Relaxed structures: amorphous Ta31Ti31Si17Te21 oxide

A learned potential made each cell by melting and quenching, and DFT then relaxed it at 0 K.

A cell of the glass, with its volume free (O69Si5Ta10Te7Ti10), relaxed in r2SCAN+rVV10:
101
Lattice="11.218 0 0 0 11.218 0 0 0 11.218" pbc="T T T"
O 2.422 4.221 0.273
O 6.011 0.396 0.381
Ti 8.174 3.416 0.434
O 8.444 10.618 0.424
Ta 10.336 11.142 0.356
Ta 2.561 2.288 0.7
Si 6.559 5.995 0.896
O 0.543 7.844 0.87
O 7.955 6.783 0.97
Ta 9.859 7.085 1.015
O 0.765 10.866 1.118
O 6.825 4.413 1.194
O 3.163 0.517 1.386
O 6.704 9.364 1.741
O 9.07 2.674 1.843
Ti 2.368 10.18 1.79
O 1.017 2.438 1.863
O 9.558 8.72 1.851
O 5.596 6.577 2.129
O 3.758 8.947 2.231
O 10.31 5.798 2.259
O 9.767 0.186 2.413
O 3.384 2.91 2.546
Ti 8.444 10.047 2.456
O 7.438 0.691 3.009
Ti 5.342 9.12 3.014
Te 4.562 5.35 3.206
Te 8.968 1.871 3.504
O 1.63 10.102 3.495
Ta 1.798 2.978 3.564
O 0.791 4.564 3.715
Si 10.608 5.366 3.794
O 5.157 10.768 3.773
Te 5.868 1.319 4.024
O 7.369 2.925 3.991
O 3.564 6.654 4.134
O 8.376 9.546 4.146
O 9.393 4.422 4.305
O 6.161 8.149 4.34
O 1.034 1.53 4.447
O 5.839 5.009 4.482
O 10.711 6.702 4.673
Ti 1.063 10.996 4.916
Ti 7.667 4.744 5.066
O 2.821 3.484 5.24
Ti 7.662 8.381 5.349
O 7.894 6.475 5.525
O 6.705 0.89 5.613
Si 3.296 7.073 5.717
O 10.593 10.817 5.684
O 1.792 7.667 5.895
O 4.221 8.35 6.045
O 9.601 8.398 6.227
O 2.256 10.786 6.205
Ta 11.185 7.245 6.447
O 0.906 5.348 6.479
O 7.674 3.886 6.63
O 3.58 5.791 6.676
O 7.257 9.546 6.775
Ta 2.253 4.239 6.899
Ti 3.546 9.756 6.969
O 4.874 10.876 7.127
Ti 6.661 0.008 7.313
Te 10.148 10.179 7.402
O 1.127 2.816 7.559
O 0.369 8.951 7.564
O 8.201 1.241 7.662
O 10.376 6.296 7.9
O 6.108 7.19 8.101
O 11.128 0.532 8.218
O 5.856 1.839 8.221
Ta 7.554 2.882 8.239
Te 7.957 7.455 8.476
O 5.889 4.329 8.579
O 3.245 9.056 8.65
O 9.556 3.325 8.693
O 2.865 4.384 8.81
Te 4.982 5.852 8.992
Ta 0.102 2.188 9.066
O 8.115 5.692 9.123
Ti 9.949 5.165 9.344
O 6.672 10.86 9.27
O 0.435 4.309 9.716
O 3.946 0.11 9.797
Si 3.694 9.736 10.048
Ta 5.402 1.342 10.091
Si 1.949 4.864 10.099
O 7.706 8.41 10.083
O 7.274 2.539 10.241
O 2.021 6.475 10.164
O 1.572 1.895 10.288
Te 0.915 8.174 10.274
O 10.637 9.791 10.309
O 10.283 6.857 10.352
O 10.207 1.534 10.636
O 5.753 6.184 10.736
O 5.03 9.098 10.692
Ta 6.767 9.918 10.948
O 4.343 2.546 10.994
O 9.311 4.603 11.115
O 2.443 9.371 11.059

A cell of the glass, with its volume free (O69Si6Ta10Te6Ti10), relaxed in r2SCAN+rVV10:
101
Lattice="11.3351 0 0 0 11.3351 0 0 0 11.3351" pbc="T T T"
O 3.017 11.289 0.047
O 1.348 9.094 0.108
Te 1.481 1.066 0.177
O 8.808 5.637 0.275
Te 4.593 7.169 0.452
Ta 10.731 8.822 0.505
O 10.284 10.666 0.506
O 8.9 8.284 0.619
O 4.864 2.07 0.697
Te 5.295 0.247 0.901
Ta 10.655 5.286 0.896
O 6.211 7.915 0.997
Ti 8.649 11.276 1.298
O 6.961 1.169 1.501
O 10.321 3.48 1.501
O 1.22 5.434 1.515
Ta 6.301 3.166 1.59
O 2.361 2.16 1.655
O 5.856 5.081 2.149
O 9.518 1.178 2.325
O 11.133 8.437 2.302
O 8.035 10.135 2.501
O 7.947 3.281 2.573
Si 9.488 2.746 2.674
O 10.113 5.864 2.69
O 4.441 0.436 2.766
Si 1.809 5.358 2.991
O 3.419 5.412 3.045
O 4.882 3.113 3.091
Te 3.145 1.683 3.306
Si 4.856 4.75 3.4
O 1.849 0.221 3.5
Ti 10.489 7.346 3.582
O 3.316 9.206 3.604
O 1.377 3.921 3.659
O 1.14 6.558 3.886
Si 7.775 9.531 3.966
O 10.22 3.019 4.117
O 8.78 8.208 4.074
O 6.157 9.512 4.116
O 0.063 9.72 4.548
Si 4.651 9.077 4.573
Ta 1.877 10.069 4.672
Si 0.285 3.49 4.768
O 5.273 4.968 4.937
O 4.821 7.532 4.949
O 8.5 10.34 5.203
O 10.745 7.448 5.444
O 1.001 2.244 5.567
O 0.13 4.751 5.766
Ti 1.347 6.668 5.83
O 4.038 9.972 5.821
Ta 9.874 9.159 5.888
O 2.876 5.829 6.043
O 1.941 8.436 5.988
O 1.822 11.134 6.303
Ta 4.827 6.224 6.361
O 9.051 5.476 6.746
O 6.595 6.684 6.966
Te 1.477 1.432 7.223
O 8.869 8.248 7.172
O 10.915 10.092 7.165
O 3.309 1.723 7.316
Ti 3.13 9.133 7.367
O 4.148 7.768 7.54
Ta 10.608 4.948 7.58
O 0.603 6.542 7.554
O 6.322 0.254 7.758
Ti 8.124 6.706 7.877
O 4.754 5.072 7.955
O 1.191 3.911 8.156
O 9.818 3.377 8.384
Ta 4.745 0.799 8.494
O 3.551 10.566 8.622
O 1.759 8.714 8.79
O 7.381 4.719 8.921
Ti 10.811 10.421 8.949
O 9.248 11.27 8.862
O 5.119 2.611 8.993
O 10.118 6.103 9.012
Ti 0.452 7.233 9.333
Ti 7.531 0.239 9.384
O 7.734 2.006 9.528
Ta 5.335 4.391 9.579
O 7.771 7.464 9.559
O 10.605 8.811 9.736
O 0.974 11.22 9.721
O 1.83 6.166 9.833
Te 8.604 3.634 9.892
Ta 1.807 4.246 9.88
O 5.522 0.307 10.155
O 2.1 2.283 10.244
Ti 2.534 9.667 10.269
O 3.679 4.415 10.486
O 5.63 6.222 10.525
O 0.153 4.24 10.747
O 4.038 8.644 10.72
O 7.753 10.885 11.035
O 6.634 3.795 11.185
O 11.143 6.925 11.216
Ti 7.706 7.124 11.281

A cell of the glass, with its volume free (O69Si5Ta10Te7Ti10), relaxed in r2SCAN+rVV10:
101
Lattice="11.1058 0 0 0 11.1058 0 0 0 11.1058" pbc="T T T"
Te 10.896 9.546 0.021
O 7.345 7.231 0.128
Ta 4.732 3.851 0.279
Te 7.614 9.092 0.33
O 10.744 0.255 0.434
O 5.158 0.358 0.513
O 10.518 3.01 0.503
O 2.149 7.206 0.508
O 8.113 0.581 0.576
O 5.9 5.336 0.845
O 10.214 5.636 0.812
O 4.702 7.616 1.017
O 9.388 8.919 1.104
Ta 6.586 1.547 1.29
Ti 3.231 8.571 1.293
Ta 9.617 1.584 1.503
Te 1.569 3.09 1.543
O 3.309 4.186 1.631
O 0.838 9.227 1.683
O 8.091 2.612 1.974
O 5.235 2.863 2.065
O 6.779 8.864 2.054
Ti 5.996 6.758 2.243
Si 10.747 5.559 2.319
O 0.979 4.637 2.408
O 3.882 9.72 2.708
O 6.313 0.324 2.84
O 0.053 2.126 2.778
O 7.656 6.397 2.794
O 0.084 6.971 2.891
O 9.294 0.363 3.016
Si 0.445 8.502 3.105
O 1.652 0.232 3.411
O 2.445 2.697 3.422
O 9.722 4.907 3.361
O 5.095 5.442 3.351
Ta 4.121 3.741 3.546
Ta 5.807 9.791 3.603
O 5.282 7.798 3.755
O 1.891 8.559 3.837
O 10.339 9.169 3.922
Si 8.396 5.573 3.97
Ta 2.715 10.236 4.437
O 7.482 4.386 4.537
Ta 0.881 1.801 4.585
Ta 9.302 10.602 4.643
O 7.452 9.485 4.727
O 5.175 2.819 4.752
O 3.264 4.942 4.876
O 4.609 10.473 4.936
Ti 4.749 6.477 5.148
O 8.773 6.724 5.079
O 10.273 2.834 5.174
O 10.833 0.388 5.335
O 8.073 0.911 5.499
O 2.267 0.779 5.674
O 1.564 3.195 5.82
Ti 6.402 3.768 5.866
O 3.395 7.251 6.001
O 6.237 7.366 6.025
Te 1.679 5.038 6.186
O 1.952 9.541 6.196
O 5.385 5.086 6.313
Ta 7.944 7.943 6.263
O 9.345 9.444 6.46
Te 6.799 0.652 6.864
O 10.799 4.865 6.863
Te 9.896 3.234 6.978
O 8.123 4.345 7.033
O 6.366 2.416 7.204
O 4.715 9.096 7.261
Ti 1.626 0.036 7.402
Ti 3.026 8.505 7.384
O 8.446 6.867 7.778
O 7.263 9.265 7.821
O 2.478 4.583 7.878
O 8.228 0.667 8.141
Ti 9.343 10.298 8.148
O 11.028 10.931 8.129
O 2.175 1.616 8.225
Si 8.012 5.408 8.316
Si 5.772 9.215 8.445
O 2.677 10.17 8.492
O 2.638 7.402 8.747
O 0.207 3.253 8.992
O 6.568 5.493 9.036
Ti 2.068 3.187 9.052
O 5.506 10.683 9.163
O 9.038 4.759 9.379
O 5.492 8.092 9.542
O 0.406 6.175 9.582
O 9.297 9.456 9.748
Ti 2.221 6.263 10.121
Te 3.96 0.154 10.172
O 3.504 2.827 10.303
Ta 10.676 4.658 10.32
O 4.094 5.468 10.267
Ti 5.756 6.475 10.339
O 1.565 4.364 10.775
O 6.183 2.722 10.876
O 3.251 9.71 11.005

A cell of the glass, with its volume free (O71Si6Ta10Te7Ti10), relaxed in r2SCAN+rVV10:
104
Lattice="11.3307 0 0 0 11.3307 0 0 0 11.3307" pbc="T T T"
O 9.352 8.609 0.004
O 3.25 9.904 0.017
Ti 6.866 3.684 0.199
Si 8.034 7.673 0.272
O 4.067 7.369 0.493
O 6.731 8.616 0.552
O 5.613 11.045 0.683
O 5.992 2.112 0.812
O 10.468 11.16 0.789
O 1.662 0.609 0.926
O 0.488 7.819 0.957
Te 8.639 10.971 0.997
O 8.368 6.639 1.46
O 1.755 3.309 1.629
Ti 2.895 10.464 1.726
O 3.317 5.395 1.809
O 8.436 1.253 2.018
Te 0.638 1.806 1.963
O 7.392 4.205 2.153
Ti 5.525 0.87 2.259
O 4.06 9.014 2.304
Te 9.13 3.539 2.53
Ta 3.905 7.135 2.544
Si 0.771 8.316 2.479
O 1.403 9.813 2.491
O 3.846 0.459 2.566
Si 2.707 4.159 2.651
O 5.754 6.663 2.725
O 1.949 7.358 3.097
O 6.622 11.026 3.133
O 3.941 3.237 3.182
Ta 7.55 6.383 3.196
O 10.759 8.327 3.334
O 6.287 2.174 3.535
O 9.378 5.175 3.541
O 1.575 1.618 3.688
O 8.07 8.045 3.75
O 1.809 4.69 3.91
O 9.247 10.686 3.995
Ta 7.952 0.709 4.07
O 8.862 2.501 4.109
O 3.893 6.496 4.433
Te 5.137 3.156 4.701
Ta 9.602 8.835 4.807
O 7.389 5.531 4.938
O 4.411 1.486 5.233
Te 2.208 6.117 5.166
Si 1.295 1.394 5.274
O 9.76 7.02 5.542
O 11.064 1.371 5.646
O 10.591 3.965 5.642
O 1.942 11.241 5.602
O 7.026 0.782 5.675
Ta 9.175 5.201 5.691
O 11.076 9.476 5.904
O 2.376 8.454 6.037
O 8.221 9.415 6.018
O 1.911 2.589 6.192
O 3.206 4.803 6.281
O 8.281 3.515 6.533
Ta 5.377 0.72 6.791
Ta 9.971 2.456 6.838
Te 1.402 9.811 6.757
O 5.564 10.176 6.803
O 9.159 0.68 7.049
O 5.67 2.787 6.973
Si 2.194 3.835 7.191
Ti 7.096 9.249 7.347
O 7.219 7.452 7.533
O 1.093 4.972 7.586
O 9.566 5.48 7.628
O 3.746 0.766 7.803
Ti 7.047 3.26 8.089
O 11.088 2.802 8.267
O 6.592 0.937 8.444
O 2.857 3.179 8.532
O 7.03 4.984 8.484
Ti 8.19 6.444 8.615
Ti 8.589 0.376 8.711
O 8.705 2.489 8.742
O 8.119 9.954 8.671
Ti 11.216 5.776 8.756
Si 3.028 1.609 8.986
O 10.014 7.318 9.127
O 1.647 0.902 9.387
O 10.236 0.625 9.557
O 1.024 6.916 9.71
O 5.132 7.767 9.684
O 5.465 10.392 9.703
O 6.344 2.881 9.909
Ti 10.135 2.963 10.021
O 10.708 4.695 10.079
O 0.454 9.798 10.071
O 4.068 1.509 10.234
O 7.732 6.782 10.309
Ta 5.868 0.942 10.41
Te 4.434 6.158 10.397
Ti 0.36 0.32 10.544
Ta 11.132 8.159 10.545
O 7.89 0.491 10.735
Ta 5.045 9.257 11.118
O 8.616 3.438 11.206
O 11.266 2.212 11.264
O 5.787 5.248 11.307

A cell of the glass, with its volume free (O69Si5Ta10Te7Ti10), relaxed in r2SCAN+rVV10:
101
Lattice="11.1793 0 0 0 11.1793 0 0 0 11.1793" pbc="T T T"
O 6.14 1.597 0.068
O 9.264 5.846 0.302
Te 4.719 0.512 0.588
Ti 6.046 7.282 0.591
Ta 7.811 4.631 0.817
O 0.085 1.899 0.93
O 9.923 9.407 1.026
O 4.349 7.356 1.313
O 1.663 8.274 1.337
Ta 11.104 3.71 1.506
O 7.442 10.616 1.499
Ta 2.663 6.673 1.599
O 9.306 3.86 1.921
O 7.22 6.469 1.948
O 6.544 3.972 2.047
O 3.323 4.819 2.129
O 0.547 5.627 2.081
O 4.572 2.223 2.714
Si 9.919 9.376 2.667
O 6.091 8.443 2.842
O 1.231 3.404 2.911
Si 7.849 0.02 2.969
O 7.446 1.574 3.047
O 8.842 8.234 3.104
Si 7.415 7.496 3.209
O 9.43 10.854 3.178
O 0.18 9.083 3.295
Ta 3.301 3.408 3.484
O 2.316 6.761 3.531
Ta 6.273 2.973 3.673
O 3.298 9.07 3.673
Ta 0.849 5.427 3.995
Te 5.21 9.769 3.993
O 7.115 10.424 4.205
O 4.803 4.095 4.387
Ta 1.651 8.562 4.415
O 10.382 4.525 4.526
O 7.694 3.94 4.619
O 2.675 2.028 4.731
O 7.245 6.858 4.674
O 0.348 6.981 4.949
O 2.187 4.499 5.022
O 5.991 1.847 5.31
O 1.298 10.282 5.347
O 5.492 8.761 5.547
O 9.559 2.163 5.724
Te 9.126 3.994 5.814
O 3.86 11.058 5.959
O 2.376 8.125 6.177
Ti 2.202 2.764 6.27
Ti 6.896 7.735 6.263
O 8.593 8.344 6.466
Te 8.514 0.615 6.592
Ti 5.054 1.135 6.648
Te 2.254 10.594 6.937
O 0.582 3.551 6.985
O 1.624 1.19 7.063
O 3.864 2.73 7.166
Te 1.502 6.684 7.236
O 9.879 10.617 7.211
O 6.413 11.172 7.233
O 6.569 6.338 7.448
O 0.208 8.06 7.716
Ti 9.707 8.833 7.827
O 8.479 1.641 8.158
O 4.244 9.17 8.199
O 6.767 8.71 8.277
O 3.014 6.81 8.374
O 4.35 0.613 8.475
O 6.062 2.468 8.705
Ta 0.258 3.595 8.831
O 0.656 5.65 8.806
Ti 5.609 10.295 8.768
O 9.722 4.373 8.882
O 8.839 7.009 8.902
Ti 6.861 7.086 9.047
Ti 4.273 2.451 9.057
Si 3.693 8.031 9.217
O 2.27 3.467 9.276
O 11.146 1.845 9.486
O 9.422 9.429 9.534
Ti 7.42 1.779 9.791
O 7.2 10.993 9.761
Ta 10.175 6.094 9.89
O 5.039 7.416 9.937
O 2.501 8.724 10.066
O 4.525 3.94 10.326
O 11.164 7.591 10.46
O 4.903 10.253 10.575
O 3.508 1.547 10.73
O 7.971 3.31 10.707
Si 10.883 0.958 10.828
O 6.729 5.844 10.763
O 0.613 10.802 10.804
O 9.267 0.688 10.9
O 0.184 4.297 10.888
O 2.516 5.81 11.046
O 7.222 8.469 11.039
Ti 0.965 8.987 11.013
Ta 8.418 10.044 11.022
Te 2.821 3.919 11.095

A cell of the glass, with its volume free (O69Si6Ta10Te6Ti10), relaxed in r2SCAN+rVV10:
101
Lattice="11.1569 0 0 0 11.1569 0 0 0 11.1569" pbc="T T T"
Ti 0.827 0.59 0.083
O 2.654 4.122 0.151
O 7.406 9.999 0.592
O 7.453 1.563 0.71
O 4.527 6.962 0.783
Ta 3.405 8.392 0.825
O 2.624 0.608 0.864
Ta 9.762 2.273 1.15
O 8.594 3.845 1.08
O 0.137 3.378 1.188
O 4.863 2.221 1.548
Si 10.519 6.484 1.527
Ti 8.698 8.635 1.471
O 10.69 8.132 1.57
Ta 1.808 4.252 1.72
O 6.237 5.292 1.727
Ti 7.719 0.151 1.848
O 4.81 9.499 1.802
O 0.215 0.99 1.873
O 9.299 10.261 2.096
O 0.632 5.736 2.151
Ti 7.836 4.925 2.304
O 9.095 6.343 2.312
Te 3.468 1.214 2.402
O 2.486 8.425 2.481
O 7.294 8.363 2.525
O 9.078 1.401 2.746
O 2.346 2.705 2.724
O 3.27 5.25 2.707
O 6.506 11.023 3.208
O 1.248 10.371 3.311
Ta 10.696 11.115 3.382
Te 5.691 9.286 3.462
O 7.647 3.761 3.729
Ta 4.215 5.695 4.207
O 6.252 6.131 4.284
Ta 2.394 9.126 4.298
O 10.028 9.505 4.303
O 4.007 10.11 4.293
O 3.782 7.457 4.478
O 4.964 3.703 4.678
O 11.095 1.128 4.796
Te 6.664 2.955 5.123
O 2.893 1.76 5.302
O 1.308 7.881 5.298
O 3.061 4.962 5.528
O 9.143 5.823 5.625
O 7.914 8.202 5.552
Si 9.209 9.213 5.645
Ta 7.283 6.39 5.794
O 1.771 10.386 5.864
Ti 1.274 0.948 6.062
O 8.731 10.695 6.082
Ta 3.409 3.258 6.341
O 7.074 4.361 6.313
O 10.188 8.588 6.772
O 5.073 2.421 6.938
O 5.776 6.675 6.9
O 1.649 2.842 7.034
Si 10.003 5.501 6.968
O 0.309 6.192 6.973
O 8.478 1.958 7.108
Te 0.798 8.02 7.147
O 6.517 0.275 7.168
Si 8.115 0.353 7.312
O 10.14 3.907 7.263
O 0.121 1.046 7.559
O 3.158 6.582 7.829
Si 4.7 7.12 8.048
O 4.624 8.72 8.006
O 3.913 0.008 8.233
O 3.646 3.955 8.247
O 8.986 6.035 8.152
Ti 5.333 1.159 8.266
Te 8.253 3.329 8.43
Ta 0.312 2.695 8.503
O 8.641 10.973 8.742
O 7.752 8.299 8.863
O 1.049 4.496 9.009
O 10.878 7.795 9.103
Si 4.504 9.905 9.091
O 6.957 2.091 9.283
Te 2.757 5.197 9.333
O 5.238 6.544 9.449
O 9.725 2.852 9.519
O 5.99 10.428 9.536
Ti 9.005 7.145 9.663
Ti 7.773 9.812 9.818
O 1.171 1.856 9.935
O 4.622 1.675 10.022
O 3.691 9.46 10.404
O 5.87 4.232 10.568
O 0.755 10.049 10.724
Ti 0.209 8.305 10.797
O 9.272 8.809 10.75
O 7.645 6.633 10.934
Ta 5.889 2.454 11.05
O 10.051 0.944 11.05
Ti 5.967 6.019 11.106
O 10.329 6.35 11.063
O 1.857 7.573 11.103
